Relaxed structures from a DFT study of anatase TiO2 with 1 Lu for Ti and 1 F for O in 8 formula units; lowest arrangement found, stress-free

They can include metastable forms, forms that only their symmetry keeps from distorting, and reference structures, such as a clean host or a free molecule. Many lattices were held, and may come from another functional. Learned potentials proposed many of the starting structures, and made any amorphous part.

A crystal, started in the anatase structure (LuTi7O15F), relaxed in PBEsol with the lattice free:
{"group": "Cmm2", "cell": {"a": 7.555, "b": 7.638, "c": 9.895}, "sites": [["F", "2a", 0, 0, 0.7379], ["Lu", "2b", 0, 0.5, 0.0037], ["O", "2a", 0, 0, 0.2232], ["O", "2b", 0, 0.5, 0.2294], ["O", "2b", 0, 0.5, 0.7817], ["O", "4c", 0.25, 0.25, 0.3054], ["O", "4c", 0.25, 0.25, 0.7055], ["O", "4d", 0.2198, 0, 0.9359], ["O", "4d", 0.2386, 0.5, 0.5433], ["O", "4e", 0, 0.2404, 0.0676], ["O", "4e", 0, 0.2407, 0.4661], ["Ti", "2a", 0, 0, 0.0269], ["Ti", "4c", 0.25, 0.25, 0.5036], ["Ti", "4d", 0.24, 0.5, 0.7401], ["Ti", "4e", 0, 0.2537, 0.2636]]}

A crystal, started in the anatase structure (LuTi7O15F), relaxed in r2SCAN+rVV10 with the lattice free:
{"group": "Cmm2", "cell": {"a": 7.557, "b": 7.642, "c": 9.889}, "sites": [["F", "2a", 0, 0, 0.7364], ["Lu", "2b", 0, 0.5, 0.0038], ["O", "2a", 0, 0, 0.2235], ["O", "2b", 0, 0.5, 0.2303], ["O", "2b", 0, 0.5, 0.7817], ["O", "4c", 0.25, 0.25, 0.3052], ["O", "4c", 0.25, 0.25, 0.7057], ["O", "4d", 0.2194, 0, 0.9359], ["O", "4d", 0.237, 0.5, 0.5431], ["O", "4e", 0, 0.2393, 0.4663], ["O", "4e", 0, 0.2406, 0.0674], ["Ti", "2a", 0, 0, 0.027], ["Ti", "4c", 0.25, 0.25, 0.5035], ["Ti", "4d", 0.2399, 0.5, 0.7402], ["Ti", "4e", 0, 0.2537, 0.2636]]}

A crystal, started in the anatase structure (LuTi7O15F), relaxed in LDA with the lattice free:
{"group": "Cmm2", "cell": {"a": 7.497, "b": 7.579, "c": 9.804}, "sites": [["F", "2a", 0, 0, 0.7386], ["Lu", "2b", 0, 0.5, 0.0035], ["O", "2a", 0, 0, 0.2235], ["O", "2b", 0, 0.5, 0.2295], ["O", "2b", 0, 0.5, 0.7811], ["O", "4c", 0.25, 0.25, 0.305], ["O", "4c", 0.25, 0.25, 0.7058], ["O", "4d", 0.2204, 0, 0.9361], ["O", "4d", 0.2392, 0.5, 0.5428], ["O", "4e", 0, 0.2403, 0.0672], ["O", "4e", 0, 0.2409, 0.4665], ["Ti", "2a", 0, 0, 0.0266], ["Ti", "4c", 0.25, 0.25, 0.5036], ["Ti", "4d", 0.2403, 0.5, 0.7403], ["Ti", "4e", 0, 0.2536, 0.2636]]}
